Relaxed structures: P-62m Pd2Si(0001) on P63/mmc WS2(0001)

1 cell of Pd2Si(0001) on 4 of WS2(0001), with [11-20] along [11-20]; the film is strained by −2.0% and −2.0% in the plane and +3.6% along its normal. The learned potential PET-MAD placed the film on the substrate, for up to three pairs of terminations. DFT then relaxed up to 6 Å on each side of the interface, with the rest of the substrate held and the rest of the film rigid, and the same atoms of each slab alone.

The strained slab of P-62m Pd2Si(0001) alone (24 Pd and 12 Si atoms), relaxed in r2SCAN+rVV10:
36
Lattice="6.3348 0 0 -3.1674 5.4861 0 0 0 25.6" pbc="T T F"
Si -1.579 4.579 6.512
Pd 0.375 1.212 6.621
Pd 3.526 2.462 6.623
Pd 0.863 4.578 6.622
Si 4.758 0.922 8.141
Si 1.587 2.752 8.154
Pd 2.431 0.54 8.34
Pd -0.75 3.123 8.342
Pd 3.08 4.582 8.342
Pd 0.351 1.275 10.132
Pd 3.48 2.409 10.132
Si -1.58 4.578 10.113
Pd 0.929 4.563 10.134
Pd 2.415 0.525 11.907
Si 4.754 0.918 11.908
Si 1.586 2.747 11.908
Pd -0.754 3.141 11.907
Pd 3.098 4.575 11.908
Pd 0.334 1.272 13.716
Pd 3.486 2.401 13.716
Si -1.581 4.576 13.716
Pd 0.937 4.569 13.715
Si 4.753 0.92 15.447
Pd 2.417 0.524 15.515
Si 1.588 2.749 15.45
Pd -0.755 3.14 15.516
Pd 3.098 4.58 15.516
Pd 0.345 1.244 17.298
Pd 3.507 2.426 17.296
Pd 0.904 4.574 17.298
Si -1.581 4.576 17.38
Si 4.752 0.919 18.826
Si 1.584 2.747 18.833
Pd 2.44 0.567 19.1
Pd -0.731 3.097 19.099
Pd 3.045 4.576 19.098

The interface (24 Pd, 32 S, 12 Si and 16 W atoms), relaxed in r2SCAN+rVV10:
84
Lattice="6.3348 0 0 -3.1674 5.4861 0 0 0 50.4" pbc="T T F"
S 1.585 0.913 6.859
S 4.752 0.913 6.859
S 0.001 3.656 6.859
S 3.169 3.656 6.859
W -0.001 1.827 8.42
W 3.167 1.827 8.42
W -1.584 4.57 8.42
W 1.583 4.57 8.42
S 1.584 0.914 9.983
S 4.751 0.914 9.983
S 0 3.657 9.983
S 3.168 3.657 9.983
S 0 1.829 13.035
S 3.167 1.829 13.035
S -1.584 4.572 13.035
S 1.584 4.572 13.035
W 1.584 0.914 14.597
W 4.751 0.914 14.597
W 0 3.657 14.597
W 3.167 3.657 14.597
S 0 1.829 16.159
S 3.167 1.829 16.159
S -1.584 4.572 16.159
S 1.584 4.572 16.159
S 1.584 0.914 19.245
S 4.751 0.914 19.245
S 0 3.657 19.245
S 3.167 3.657 19.245
W 0 1.829 20.807
W 3.167 1.829 20.807
W -1.584 4.572 20.807
W 1.584 4.572 20.807
S 1.584 0.914 22.369
S 4.751 0.914 22.369
S 0 3.657 22.369
S 3.167 3.657 22.369
S -0.01 1.814 25.417
S 3.161 1.845 25.417
S -1.565 4.569 25.417
S 1.584 4.572 25.426
W 1.584 0.914 26.975
W 4.731 0.928 26.985
W -0.001 3.632 26.986
W 3.191 3.669 26.985
S 1.585 4.572 28.509
S -0.002 1.784 28.573
S 3.131 1.853 28.572
S -1.543 4.591 28.573
Pd -0.137 1.024 30.965
Pd 2.538 2.35 30.963
Pd -0.82 4.855 30.962
Si 1.583 4.573 31.107
Si 4.751 2.742 31.757
Si 1.583 0.914 32.726
Pd 4.069 0.727 32.801
Pd 0.504 3.163 32.8
Pd 3.344 4.341 32.798
Pd -0.071 0.96 34.597
Pd 2.452 2.325 34.596
Pd -0.799 4.942 34.597
Si -1.583 2.742 34.729
Si 1.582 4.571 34.743
Si 1.584 0.915 36.416
Pd 4.101 0.908 36.416
Pd 0.331 3.098 36.416
Pd 3.483 4.227 36.416
Pd -0.072 0.915 38.225
Pd 2.412 2.351 38.224
Si -1.584 2.743 38.225
Si 1.583 4.573 38.225
Pd -0.757 4.966 38.224
Si 1.584 0.915 40.008
Pd 4.106 0.914 39.996
Pd 0.322 3.099 39.995
Pd 3.484 4.222 39.995
Pd -0.087 0.921 41.782
Pd 2.423 2.362 41.783
Pd -0.751 4.953 41.782
Si -1.584 2.745 41.997
Si 1.585 4.574 41.968
Pd 4.023 0.906 43.502
Pd 0.371 3.034 43.502
Pd 3.525 4.296 43.5
Si 1.583 0.917 43.633

The strained slab of P-62m Pd2Si(0001) alone (24 Pd and 12 Si atoms), relaxed in r2SCAN+rVV10:
36
Lattice="6.3348 0 0 -3.1674 5.4861 0 0 0 25.92" pbc="T T F"
Pd -0.128 0.903 6.663
Pd 2.429 2.397 6.666
Pd -0.72 4.921 6.662
Si 4.75 2.74 6.9
Si 1.582 4.569 6.987
Si 1.583 0.913 8.383
Pd 3.529 4.227 8.448
Pd 4.077 0.938 8.454
Pd 0.308 3.057 8.454
Pd -0.072 0.904 10.232
Pd 2.408 2.353 10.229
Pd -0.754 4.968 10.235
Si 1.58 4.571 10.343
Si 4.752 2.74 10.357
Si 1.584 0.913 12.043
Pd 4.101 0.906 12.043
Pd 0.331 3.096 12.043
Pd 3.483 4.225 12.043
Pd -0.072 0.913 13.852
Pd 2.412 2.349 13.851
Si 4.751 2.741 13.852
Si 1.583 4.571 13.852
Pd -0.757 4.964 13.851
Si 1.584 0.913 15.635
Pd 4.106 0.912 15.623
Pd 0.322 3.097 15.623
Pd 3.484 4.22 15.623
Pd -0.087 0.919 17.409
Pd 2.423 2.36 17.41
Pd -0.751 4.951 17.409
Si -1.584 2.743 17.624
Si 1.585 4.572 17.595
Pd 4.023 0.904 19.129
Pd 0.371 3.031 19.129
Pd 3.525 4.294 19.127
Si 1.584 0.915 19.26
